Relaxed structures from a DFT study of the reaction Al(CH3)3* → Al(CH3)2* + CH3* on Al/Ni-terminated NiAl(110) precovered with 7.5 CH3 per nm²

They can include metastable forms and reference structures, such as a clean host or a free molecule. Learned potentials proposed many of the starting structures, and made any amorphous part.

A slab (Al32C7H21Ni32), relaxed in rev-vdW-DF2 with the first 32 atoms held:
92
Lattice="9.9787 0 0 -3.3262 9.408 0 0 0 25" pbc="T T F"
Ni 0 0 6
Al 2.495 0 6
Ni 4.989 0 6
Al 7.484 0 6
Al -0.832 2.352 6
Ni 1.663 2.352 6
Al 4.158 2.352 6
Ni 6.652 2.352 6
Ni -1.663 4.704 6
Al 0.832 4.704 6
Ni 3.326 4.704 6
Al 5.821 4.704 6
Al -2.495 7.056 6
Ni 0 7.056 6
Al 2.495 7.056 6
Ni 4.989 7.056 6
Al 0.832 1.176 8.037
Ni 3.326 1.176 8.037
Al 5.821 1.176 8.037
Ni 8.316 1.176 8.037
Ni 0 3.528 8.037
Al 2.495 3.528 8.037
Ni 4.989 3.528 8.037
Al 7.484 3.528 8.037
Al -0.832 5.88 8.037
Ni 1.663 5.88 8.037
Al 4.158 5.88 8.037
Ni 6.653 5.88 8.037
Ni -1.663 8.232 8.037
Al 0.832 8.232 8.037
Ni 3.326 8.232 8.037
Al 5.821 8.232 8.037
Al 4.16 2.335 9.979
Al 0.864 4.698 9.98
Ni 0.018 7.039 10.01
Al -2.478 7.06 9.98
Ni 1.685 9.397 10.01
Al 4.174 9.379 9.98
Ni 0.032 0.019 10.109
Al -0.821 2.345 10.136
Ni 1.657 2.315 10.109
Ni 6.683 2.35 10.117
Ni -1.651 4.676 10.116
Ni 3.375 4.714 10.121
Al 2.52 7.038 10.075
Ni 4.995 7.007 10.121
Al -0.822 9.401 10.071
Al 5.848 4.685 10.151
Al 5.771 1.146 12.018
Ni 8.195 1.067 11.958
Ni 3.336 1.2 11.972
Ni 4.876 3.389 11.967
Al 2.467 3.544 12.026
Ni 0.062 3.678 11.958
Al -0.82 5.937 12.018
Ni 1.616 5.878 11.978
Ni 6.745 6.034 11.967
Ni -1.682 8.216 11.972
Ni 3.312 8.277 11.978
Al 5.796 8.252 12.025
Al 0.844 8.223 12.055
Al 0.822 1.183 12.337
Al 7.497 3.519 12.297
Al 4.205 5.846 12.336
C 4.649 1.935 13.689
C 1.327 4.366 13.671
C -1.941 6.733 13.688
C 4.641 9.051 13.671
H 8.021 0.69 14.032
H 3.681 1.516 14.038
H 0.357 3.967 14.031
H 1.392 5.421 14.018
H -1.868 7.785 14.035
H 3.669 8.636 14.018
H 4.71 2.979 14.059
H 7.074 6.33 14.059
H 5.422 1.381 14.26
C 7.466 3.539 14.343
H 2.096 3.825 14.259
H -1.16 6.19 14.26
H 5.408 8.506 14.258
C 0.773 1.216 14.384
C 4.213 5.839 14.386
H 6.621 4.134 14.725
H 0.682 0.2 14.798
H 1.701 1.642 14.798
H -0.068 1.811 14.775
H 7.371 2.526 14.763
H 8.388 3.97 14.763
H 4.119 4.824 14.802
H 5.138 6.268 14.803
H 3.37 6.434 14.773
